Relaxed structures from a DFT study of Co on Al's site in AlAs (F-43m)

They can include metastable forms and reference structures, such as a clean host or a free molecule. Learned potentials proposed many of the starting structures, and made any amorphous part.

A periodic cell (Al127As128Co, net moment 2 μB), relaxed in HSE06:
256
Lattice="-11.3653 11.3653 11.3653 11.3653 -11.3653 11.3653 11.3653 11.3653 -11.3653" pbc="T T T"
Al 11.326 8.535 -8.534
As 7.101 7.103 -7.103
As 12.78 7.116 -7.115
As 9.93 9.952 -7.097
As 7.093 12.788 -7.094
Al 5.681 5.683 -5.683
Al 11.357 5.688 -5.688
Al 8.517 8.524 -5.679
Al 5.676 11.365 -5.678
As 7.104 4.263 -4.263
As 12.786 4.268 -4.267
As 4.261 7.104 -4.262
As 9.943 7.105 -4.261
As 7.099 9.946 -4.259
As 4.257 12.786 -4.258
Al 5.681 2.844 -2.843
Al 11.364 2.844 -2.843
Al 17.057 2.834 -2.834
Al 2.842 5.683 -2.841
Al 8.523 5.683 -2.84
Al 14.207 5.683 -2.842
Al 5.681 8.524 -2.839
Al 11.365 8.524 -2.84
Al 2.839 11.365 -2.839
Al 8.523 11.366 -2.841
Al 5.682 14.206 -2.841
As 1.439 1.386 -1.387
As 7.102 1.422 -1.422
As 12.786 1.423 -1.422
As 18.483 1.412 -1.411
As 4.27 4.272 -1.422
As 9.945 4.263 -1.421
As 15.631 4.259 -1.422
As 1.419 7.102 -1.42
As 7.106 7.107 -1.42
As 12.787 7.102 -1.42
As 4.26 9.945 -1.419
As 9.945 9.946 -1.42
As 1.419 12.786 -1.42
As 7.102 12.786 -1.42
As 4.259 15.627 -1.421
Al 5.681 0.002 -0.001
Al 11.365 0.001 0
Al 17.052 -0.003 0.004
Al 2.838 2.846 -0.018
Al 8.523 2.842 0
Al 14.207 2.841 0.001
Al 0.003 5.678 0.004
Al 5.686 5.688 0
Al 11.365 5.682 0.001
Al 2.84 8.523 0
Al 8.525 8.526 0.001
Al -0.001 11.365 0
Al 5.682 11.365 0.001
Al 2.841 14.205 0.001
As 1.421 -1.421 1.421
As 7.104 -1.418 1.419
As 12.785 -1.421 1.422
As 18.472 -1.422 1.423
As -1.388 1.387 1.439
As 4.267 1.434 1.414
As 9.944 1.42 1.42
As 15.628 1.42 1.42
As 1.422 4.258 1.423
As 7.105 4.265 1.42
As 12.786 4.262 1.42
As -1.421 7.102 1.42
As 4.261 7.104 1.422
As 9.945 7.104 1.421
As 1.42 9.944 1.422
As 7.103 9.946 1.422
As -1.421 12.786 1.42
As 4.262 12.786 1.423
As 1.418 15.626 1.419
Al 5.678 -2.834 2.834
Al 11.365 -2.843 2.843
Al 17.048 -2.839 2.839
Al 2.83 0.039 2.831
Al 8.524 0 2.842
Al 14.207 0 2.841
Al 19.883 0.019 2.84
Al -0.019 2.846 2.84
Al 5.685 2.847 2.842
Al 11.365 2.84 2.84
Al 17.047 2.841 2.843
Al -2.842 5.683 2.843
Al 2.838 5.682 2.839
Al 8.525 5.684 2.842
Al 14.206 5.683 2.841
Al -0.001 8.523 2.841
Al 5.682 8.524 2.842
Al 11.364 8.525 2.843
Al -2.84 11.365 2.84
Al 2.842 11.365 2.843
Al 8.524 11.365 2.843
Al -0.001 14.205 2.842
Al 5.682 14.207 2.843
Al 2.833 17.052 2.834
As 4.249 -1.416 4.25
As 7.098 -4.26 4.26
As 12.784 -4.266 4.266
As 9.944 -1.422 4.263
As 15.626 -1.421 4.262
As 1.413 1.434 4.268
As 7.103 1.422 4.261
As 12.785 1.419 4.261
As -1.423 4.272 4.272
As 4.261 4.264 4.262
As 9.944 4.259 4.258
As 15.625 4.263 4.262
As -4.263 7.104 4.262
As 1.421 7.104 4.262
As 7.102 7.104 4.261
As 12.786 7.103 4.261
As -1.42 9.945 4.261
As 4.265 9.946 4.266
As 9.944 9.945 4.264
As -4.259 12.786 4.258
As 1.421 12.786 4.263
As 7.105 12.787 4.267
As -1.422 15.627 4.261
As 4.259 15.632 4.26
Al 5.683 -5.683 5.684
Al 11.365 -5.689 5.689
Al 2.833 -2.834 5.679
Al 8.523 -2.843 5.683
Al 14.206 -2.841 5.683
Al -0.002 0.002 5.682
Al 5.676 0.007 5.678
Al 11.365 0 5.683
Al -2.845 2.844 5.682
Al 2.84 2.847 5.686
Al 8.524 2.842 5.683
Al 14.206 2.84 5.682
Al -5.684 5.683 5.682
Al -0.001 5.688 5.687
Al 5.682 5.684 5.683
Al 11.365 5.679 5.677
Al -2.841 8.524 5.682
Al 2.841 8.524 5.683
Al 8.523 8.522 5.683
Al -5.679 11.365 5.677
Al 0 11.365 5.683
Al 5.688 11.365 5.689
Al -2.842 14.206 5.683
Al 2.842 14.207 5.683
As 7.106 -7.107 7.107
As 12.787 -7.112 7.112
As 4.259 -4.26 7.099
As 9.943 -4.266 7.106
As 1.418 -1.418 7.105
As 7.097 -1.421 7.098
As 12.784 -1.421 7.104
As -1.423 1.422 7.103
As 4.259 1.422 7.104
As 9.944 1.42 7.103
As -4.264 4.264 7.105
As 1.419 4.265 7.107
As 7.101 4.261 7.102
As 12.784 4.259 7.1
As -1.421 7.107 7.107
As 4.26 7.104 7.103
As 9.942 7.094 7.094
As -4.26 9.946 7.1
As 1.421 9.946 7.104
As 7.111 9.943 7.112
As -7.095 12.787 7.094
As -1.421 12.786 7.103
As 4.265 12.787 7.106
Al 11.385 -8.549 8.549
Al 8.531 -5.693 8.532
Al 5.682 -2.842 8.524
Al 11.365 -2.843 8.525
Al 2.841 0 8.526
Al 8.521 0.001 8.522
Al -0.001 2.842 8.524
Al 5.682 2.842 8.525
Al 11.364 2.842 8.524
Al -2.842 5.683 8.524
Al 2.841 5.684 8.526
Al 8.521 5.684 8.522
Al 14.206 5.68 8.519
Al -5.68 8.524 8.518
Al 0 8.526 8.526
Al 5.682 8.522 8.525
Al 11.347 8.526 8.519
Al 8.548 11.345 8.549
Al -2.843 11.366 8.524
Al 2.842 11.365 8.525
As 7.105 -4.266 9.944
As 4.262 -1.422 9.945
As 9.942 -1.421 9.943
As 1.419 1.42 9.945
As 7.102 1.42 9.945
As -1.422 4.263 9.946
As 4.258 4.259 9.945
As 9.942 4.263 9.943
As -4.262 7.105 9.944
As 1.42 7.105 9.946
As 7.093 7.095 9.944
As 12.778 7.097 9.931
As -1.421 9.946 9.946
As 4.263 9.946 9.945
As -7.098 9.952 9.931
As 9.953 -7.119 9.954
As 9.978 9.926 9.979
Co 11.348 -11.348 11.349
Al -8.535 8.535 11.327
Al 8.518 8.526 11.348
Al 8.548 -8.549 11.387
Al 5.688 -5.689 11.366
Al 2.842 -2.843 11.366
Al 8.524 -2.843 11.366
Al -0.001 0.001 11.366
Al 5.682 0 11.366
Al -2.844 2.844 11.365
Al 2.839 2.84 11.366
Al 8.523 2.842 11.365
Al -5.689 5.688 11.358
Al 0 5.683 11.366
Al 5.677 5.679 11.366
Al 11.363 5.684 11.364
Al -2.841 8.524 11.366
Al 2.842 8.525 11.366
As 7.111 -7.112 12.788
As 4.265 -4.266 12.785
As 1.42 -1.421 12.786
As 7.103 -1.421 12.785
As -1.424 1.423 12.787
As 4.26 1.419 12.786
As -4.268 4.268 12.787
As 1.419 4.262 12.787
As 7.099 4.259 12.785
As -7.117 7.116 12.781
As -1.421 7.102 12.788
As 4.26 7.103 12.787
As 9.931 7.098 12.779
Al 5.682 -2.841 14.207
Al 2.84 0 14.208
Al -0.001 2.841 14.208
Al 5.681 2.84 14.207
Al -2.843 5.683 14.208
Al 2.84 5.683 14.207
Al 8.518 5.68 14.207
As 4.261 -1.421 15.626
As 1.419 1.42 15.629
As -1.423 4.259 15.632
As 4.261 4.263 15.627
Al 2.838 -2.839 17.049
Al 2.842 2.841 17.048
Al 0.003 -0.003 17.053
Al -2.835 2.834 17.058
As 4.261 -4.262 18.467
As 1.422 -1.422 18.472
As -1.412 1.412 18.484
Al 2.839 0.018 19.884

A periodic cell (Al127As128Co, charge -1, net moment 3 μB), relaxed in HSE06:
256
Lattice="-11.3653 11.3653 11.3653 11.3653 -11.3653 11.3653 11.3653 11.3653 -11.3653" pbc="T T T"
Al 11.392 8.54 -8.539
Al 8.539 11.392 -8.539
As 7.105 7.106 -7.106
As 12.784 7.099 -7.099
As 9.946 9.946 -7.114
As 7.098 12.785 -7.099
Al 5.686 5.686 -5.686
Al 11.368 5.682 -5.682
Al 8.531 8.531 -5.692
Al 5.682 11.368 -5.682
As 7.104 4.263 -4.263
As 12.786 4.259 -4.259
As 4.263 7.104 -4.263
As 9.944 7.105 -4.264
As 7.105 9.945 -4.264
As 4.259 12.786 -4.259
Al 5.678 2.844 -2.843
Al 11.365 2.84 -2.839
Al 17.057 2.834 -2.834
Al 2.843 5.679 -2.843
Al 8.525 5.685 -2.844
Al 14.209 5.681 -2.84
Al 5.685 8.525 -2.844
Al 11.367 8.525 -2.845
Al 2.84 11.366 -2.84
Al 8.525 11.367 -2.846
Al 5.681 14.209 -2.84
Al 2.834 17.057 -2.834
As 1.411 1.411 -1.411
As 7.099 1.421 -1.42
As 12.787 1.42 -1.419
As 18.479 1.42 -1.419
As 4.266 4.267 -1.419
As 9.943 4.262 -1.42
As 15.629 4.261 -1.421
As 1.42 7.099 -1.42
As 7.106 7.106 -1.421
As 12.786 7.104 -1.421
As 4.262 9.944 -1.421
As 9.945 9.946 -1.422
As 1.419 12.788 -1.42
As 7.103 12.786 -1.421
As 4.261 15.629 -1.421
As 1.42 18.48 -1.42
Al 5.668 0 0
Al 11.365 0 0
Al 17.062 0 0
Al 2.826 2.826 -0.027
Al 8.519 2.841 -0.001
Al 14.21 2.84 0.002
Al 0 5.669 0
Al 5.683 5.684 -0.003
Al 11.365 5.683 0
Al 2.84 8.52 -0.002
Al 8.525 8.526 -0.001
Al 0 11.365 0
Al 5.682 11.365 0
Al 2.84 14.211 0.002
Al 0 17.062 0
As 1.41 -1.41 1.41
As 7.099 -1.42 1.42
As 12.787 -1.42 1.42
As 18.479 -1.419 1.419
As -1.412 1.412 1.412
As 4.251 1.42 1.42
As 9.943 1.42 1.42
As 15.631 1.42 1.42
As 1.42 4.251 1.42
As 7.101 4.261 1.421
As 12.786 4.262 1.421
As -1.42 7.099 1.42
As 4.26 7.101 1.421
As 9.944 7.103 1.421
As 1.419 9.943 1.42
As 7.103 9.945 1.421
As -1.42 12.787 1.42
As 4.261 12.787 1.421
As 1.42 15.632 1.42
As -1.42 18.48 1.42
Al 5.678 -2.843 2.843
Al 11.366 -2.839 2.84
Al 17.057 -2.834 2.834
Al 2.826 -0.027 2.826
Al 8.52 -0.002 2.841
Al 14.21 0.002 2.84
Al -0.027 2.827 2.827
Al 5.673 2.834 2.834
Al 11.364 2.84 2.84
Al 17.052 2.843 2.843
Al -2.843 5.679 2.844
Al 2.834 5.673 2.834
Al 8.521 5.681 2.84
Al 14.205 5.685 2.844
Al -0.002 8.52 2.84
Al 5.68 8.522 2.84
Al 11.363 8.525 2.845
Al -2.84 11.366 2.84
Al 2.839 11.365 2.84
Al 8.525 11.364 2.845
Al 0.001 14.211 2.84
Al 5.684 14.206 2.844
Al -2.834 17.058 2.834
Al 2.843 17.052 2.843
As 7.104 -4.263 4.264
As 12.786 -4.259 4.26
As 4.266 -1.419 4.267
As 9.944 -1.421 4.262
As 15.629 -1.421 4.261
As 1.419 1.42 4.251
As 7.101 1.421 4.261
As 12.787 1.421 4.262
As -1.419 4.268 4.267
As 4.259 4.26 4.26
As 9.944 4.259 4.259
As 15.626 4.263 4.263
As -4.263 7.104 4.263
As 1.421 7.101 4.261
As 7.102 7.102 4.261
As 12.786 7.105 4.264
As -1.421 9.944 4.262
As 4.259 9.945 4.259
As 9.945 9.945 4.266
As -4.259 12.786 4.259
As 1.42 12.787 4.262
As 7.104 12.786 4.264
As -1.421 15.629 4.261
As 4.263 15.626 4.263
Al 5.686 -5.686 5.686
Al 11.368 -5.682 5.682
Al 2.843 -2.843 5.679
Al 8.525 -2.844 5.685
Al 14.209 -2.84 5.681
Al 0 0 5.669
Al 5.683 -0.003 5.684
Al 11.365 0 5.683
Al -2.843 2.844 5.679
Al 2.834 2.834 5.673
Al 8.521 2.84 5.681
Al 14.205 2.844 5.685
Al -5.686 5.686 5.686
Al -0.003 5.684 5.684
Al 5.679 5.679 5.68
Al 11.362 5.682 5.682
Al -2.844 8.525 5.685
Al 2.84 8.522 5.681
Al 8.522 8.522 5.687
Al -5.682 11.368 5.682
Al -0.001 11.365 5.683
Al 5.682 11.362 5.682
Al -2.84 14.209 5.681
Al 2.843 14.205 5.685
As 7.105 -7.106 7.106
As 12.784 -7.099 7.099
As 4.263 -4.263 7.105
As 9.944 -4.264 7.105
As 1.42 -1.42 7.099
As 7.106 -1.421 7.106
As 12.786 -1.421 7.104
As -1.42 1.42 7.099
As 4.26 1.421 7.101
As 9.945 1.422 7.104
As -4.263 4.263 7.104
As 1.421 4.261 7.101
As 7.102 4.261 7.102
As 12.786 4.264 7.105
As -7.106 7.106 7.106
As -1.421 7.106 7.106
As 4.26 7.102 7.102
As 9.946 7.098 7.098
As -4.264 9.945 7.105
As 1.421 9.945 7.104
As 7.099 9.946 7.099
As -7.099 12.785 7.098
As -1.422 12.786 7.104
As 4.264 12.786 7.105
Al 11.392 -8.539 8.539
Al 8.531 -5.692 8.531
Al 5.685 -2.844 8.525
Al 11.367 -2.845 8.525
Al 2.84 -0.001 8.52
Al 8.526 -0.001 8.526
Al -0.002 2.841 8.52
Al 5.68 2.84 8.522
Al 11.364 2.846 8.525
Al -2.844 5.685 8.525
Al 2.84 5.681 8.522
Al 8.522 5.687 8.522
Al -5.692 8.531 8.531
Al -0.001 8.526 8.526
Al 5.686 8.522 8.522
Al 11.339 8.539 8.538
Al 8.539 11.339 8.539
Al -8.539 11.392 8.538
Al -2.846 11.367 8.525
Al 2.845 11.364 8.525
As 9.946 -7.114 9.946
As 7.104 -4.264 9.944
As 4.262 -1.421 9.944
As 9.945 -1.422 9.946
As 1.419 1.42 9.943
As 7.103 1.422 9.945
As -1.421 4.262 9.944
As 4.259 4.259 9.945
As 9.945 4.267 9.945
As -4.264 7.105 9.945
As 1.421 7.104 9.945
As 7.098 7.099 9.946
As -7.114 9.946 9.945
As -1.423 9.946 9.946
As 4.266 9.945 9.945
As 9.953 9.954 9.954
Al 8.538 8.539 11.339
Co 11.363 -11.365 11.365
Al 8.539 -8.538 11.392
Al 5.681 -5.681 11.368
Al 2.839 -2.839 11.366
Al 8.525 -2.846 11.367
Al 0 0 11.365
Al 5.683 0 11.365
Al -2.84 2.84 11.366
Al 2.839 2.84 11.365
Al 8.525 2.846 11.364
Al -5.682 5.682 11.368
Al 0 5.683 11.366
Al 5.682 5.682 11.362
Al -8.539 8.54 11.392
Al -2.846 8.525 11.367
Al 2.845 8.525 11.364
As 7.098 -7.098 12.784
As 4.259 -4.259 12.786
As 1.419 -1.42 12.788
As 7.103 -1.422 12.786
As -1.42 1.42 12.788
As 4.262 1.421 12.787
As -4.259 4.259 12.786
As 1.42 4.262 12.787
As 7.104 4.264 12.786
As -7.099 7.099 12.784
As -1.422 7.104 12.786
As 4.264 7.105 12.786
Al 5.68 -2.84 14.209
Al 2.84 0.002 14.211
Al 0.001 2.841 14.211
Al 5.684 2.844 14.206
Al -2.841 5.681 14.209
Al 2.843 5.685 14.206
As 4.26 -1.421 15.63
As 1.42 1.42 15.632
As -1.421 4.261 15.63
As 4.263 4.263 15.626
Al 2.834 -2.834 17.058
Al 0 0 17.062
Al -2.834 2.834 17.057
Al 2.843 2.843 17.052
As 1.419 -1.419 18.479
As -1.42 1.419 18.479

A periodic cell (Al127As128Co, net moment 2 μB), relaxed in DD-r2SCAN (12.1% exact exchange):
256
Lattice="-11.335 11.335 11.335 11.335 -11.335 11.335 11.335 11.335 -11.335" pbc="T T T"
Al 11.297 8.515 -8.515
As 7.082 7.084 -7.084
As 12.746 7.099 -7.098
As 9.905 9.925 -7.078
As 7.076 12.753 -7.077
Al 5.666 5.667 -5.667
Al 11.328 5.674 -5.674
Al 8.495 8.501 -5.664
Al 5.663 11.335 -5.664
As 7.085 4.252 -4.251
As 12.752 4.257 -4.256
As 4.25 7.085 -4.25
As 9.917 7.086 -4.25
As 7.081 9.919 -4.247
As 4.247 12.752 -4.248
Al 5.666 2.836 -2.835
Al 11.334 2.836 -2.836
Al 17.011 2.827 -2.826
Al 2.835 5.667 -2.833
Al 8.5 5.668 -2.833
Al 14.169 5.668 -2.834
Al 5.666 8.501 -2.832
Al 11.335 8.501 -2.832
Al 2.832 11.334 -2.832
Al 8.5 11.336 -2.834
Al 5.667 14.168 -2.834
As 1.429 1.378 -1.378
As 7.084 1.418 -1.418
As 12.752 1.419 -1.419
As 18.433 1.408 -1.408
As 15.589 4.248 -1.418
As 4.257 4.258 -1.417
As 9.918 4.251 -1.417
As 1.416 7.083 -1.416
As 7.086 7.087 -1.416
As 12.753 7.083 -1.416
As 4.249 9.918 -1.415
As 9.918 9.919 -1.416
As 1.415 12.752 -1.416
As 7.083 12.752 -1.416
As 4.248 15.585 -1.417
Al 5.666 0.002 -0.001
Al 11.335 0 0
Al 17.006 -0.004 0.004
Al 2.83 2.836 -0.016
Al 8.5 2.834 0
Al 14.17 2.833 0
Al 0.003 5.663 0.004
Al 5.67 5.672 0.001
Al 11.335 5.667 0.001
Al 2.833 8.5 0
Al 8.502 8.503 0.001
Al -0.001 11.334 0
Al 5.667 11.334 0.001
Al 2.833 14.167 0.001
As 1.406 -1.407 1.407
As 7.085 -1.415 1.415
As 12.751 -1.418 1.418
As 18.422 -1.419 1.419
As -1.379 1.378 1.429
As 4.256 1.429 1.411
As 9.918 1.416 1.416
As 15.586 1.416 1.417
As 1.418 4.247 1.419
As 7.087 4.254 1.416
As 12.752 4.25 1.416
As -1.417 7.083 1.417
As 4.25 7.085 1.418
As 9.919 7.085 1.417
As 1.417 9.918 1.418
As 7.084 9.919 1.418
As -1.417 12.752 1.416
As 4.251 12.752 1.419
As 1.414 15.584 1.415
Al 5.662 -2.827 2.827
Al 11.335 -2.836 2.836
Al 17.003 -2.832 2.832
Al 2.82 0.038 2.821
Al 8.502 0 2.834
Al 14.169 0 2.834
Al 19.833 0.016 2.83
Al -0.017 2.836 2.83
Al 5.67 2.839 2.834
Al 11.335 2.832 2.833
Al 17.003 2.833 2.836
Al -2.834 5.667 2.836
Al 2.831 5.666 2.832
Al 8.502 5.669 2.834
Al 14.169 5.667 2.834
Al 0 8.5 2.834
Al 5.667 8.501 2.834
Al 11.334 8.502 2.835
Al -2.833 11.334 2.833
Al 2.835 11.334 2.836
Al 8.501 11.335 2.836
Al 0 14.167 2.834
Al 5.667 14.17 2.835
Al 2.826 17.007 2.827
As 7.079 -4.248 4.249
As 4.236 -1.411 4.237
As 7.084 1.418 4.249
As 12.751 1.415 4.25
As 9.918 4.248 4.248
As -1.416 9.918 4.25
As -4.249 12.752 4.248
As -1.418 15.585 4.249
As 4.248 15.591 4.249
As 12.75 -4.255 4.255
As 9.918 -1.418 4.252
As 15.584 -1.418 4.251
As 1.41 1.429 4.257
As -1.418 4.258 4.258
As 4.25 4.252 4.251
As 15.584 4.251 4.251
As -4.251 7.085 4.251
As 1.417 7.085 4.251
As 7.084 7.085 4.25
As 12.752 7.084 4.25
As 4.254 9.919 4.255
As 9.918 9.919 4.252
As 1.418 12.752 4.252
As 7.086 12.753 4.255
Al 5.667 -5.668 5.668
Al 11.335 -5.675 5.675
Al 2.826 -2.826 5.663
Al 8.5 -2.835 5.668
Al 14.168 -2.834 5.668
Al -0.002 0.002 5.667
Al 5.661 0.007 5.661
Al 11.335 -0.001 5.668
Al -2.836 2.836 5.667
Al 2.833 2.839 5.671
Al 8.501 2.834 5.668
Al 14.168 2.832 5.667
Al -5.668 5.667 5.667
Al 0 5.672 5.671
Al 5.667 5.668 5.668
Al 11.335 5.665 5.664
Al -2.833 8.501 5.667
Al 2.834 8.501 5.668
Al 8.501 8.5 5.669
Al -5.665 11.335 5.664
Al 0 11.334 5.668
Al 5.674 11.335 5.675
Al -2.835 14.168 5.668
Al 2.834 14.17 5.668
As 7.087 -7.088 7.088
As 12.753 -7.095 7.095
As 9.916 -4.255 7.087
As 4.248 -4.248 7.079
As 1.414 -1.415 7.086
As 7.078 -1.417 7.079
As 12.751 -1.418 7.085
As -1.419 1.418 7.085
As 4.248 1.418 7.085
As 9.917 1.416 7.084
As 7.083 4.249 7.084
As 12.75 4.248 7.082
As -4.252 4.252 7.086
As 1.416 4.254 7.087
As -7.085 7.084 7.083
As -1.417 7.087 7.087
As 4.25 7.085 7.085
As 9.917 7.077 7.077
As -4.248 9.919 7.082
As 1.417 9.919 7.085
As 7.094 9.917 7.095
As -7.078 12.753 7.077
As -1.417 12.752 7.084
As 4.254 12.753 7.087
Al 11.353 -8.528 8.528
Al 8.508 -5.677 8.509
Al 5.667 -2.835 8.501
Al 11.335 -2.835 8.502
Al 2.833 0 8.503
Al 8.498 0.001 8.499
Al -0.001 2.834 8.501
Al 5.667 2.834 8.502
Al 11.334 2.834 8.501
Al -2.834 5.667 8.501
Al 2.833 5.669 8.503
Al 8.499 5.669 8.499
Al 14.168 5.665 8.496
Al -5.665 8.501 8.496
Al 0 8.503 8.503
Al 5.668 8.5 8.502
Al 11.318 8.505 8.499
Al -2.835 11.336 8.501
Al 2.835 11.335 8.502
Al 8.527 11.316 8.528
As 9.926 -7.099 9.927
As 7.086 -4.255 9.917
As 4.251 -1.418 9.919
As 9.915 -1.418 9.916
As 1.415 1.416 9.919
As 7.083 1.416 9.918
As 4.247 4.248 9.919
As -1.418 4.251 9.919
As 9.916 4.251 9.917
As -4.251 7.086 9.918
As 1.416 7.085 9.92
As 7.076 7.077 9.918
As 12.745 7.078 9.906
As -7.079 9.924 9.906
As -1.417 9.919 9.919
As 4.251 9.919 9.919
As 9.956 9.906 9.957
Co 11.318 -11.319 11.319
Al 5.674 -5.675 11.336
Al 2.835 -2.836 11.336
Al 8.501 -2.835 11.335
Al -0.001 0 11.336
Al 5.667 -0.001 11.336
Al -2.837 2.836 11.335
Al 2.832 2.832 11.336
Al 8.5 2.834 11.335
Al -5.674 5.674 11.328
Al 0 5.667 11.336
Al 5.663 5.664 11.335
Al 11.333 5.668 11.334
Al -8.515 8.515 11.297
Al -2.833 8.501 11.336
Al 2.834 8.502 11.335
Al 8.498 8.505 11.319
Al 8.527 -8.527 11.354
As -7.099 7.099 12.747
As 9.905 7.078 12.746
As 7.094 -7.094 12.753
As 4.254 -4.255 12.751
As 1.417 -1.418 12.752
As 7.084 -1.418 12.751
As -1.42 1.419 12.753
As 4.249 1.415 12.752
As 7.081 4.248 12.751
As -4.257 4.257 12.753
As 1.416 4.25 12.753
As -1.417 7.083 12.754
As 4.249 7.084 12.753
Al 5.667 -2.834 14.169
Al 2.833 0 14.17
Al 0 2.833 14.171
Al 5.666 2.832 14.169
Al -2.835 5.667 14.17
Al 2.833 5.667 14.169
Al 8.495 5.665 14.169
As 4.25 -1.418 15.585
As 1.416 1.416 15.587
As -1.419 4.248 15.59
As 4.25 4.251 15.585
Al 2.831 -2.832 17.004
Al 0.003 -0.004 17.007
Al -2.827 2.827 17.013
Al 2.835 2.833 17.004
As 1.418 -1.419 18.423
As -1.409 1.408 18.434
Al 2.829 0.016 19.834
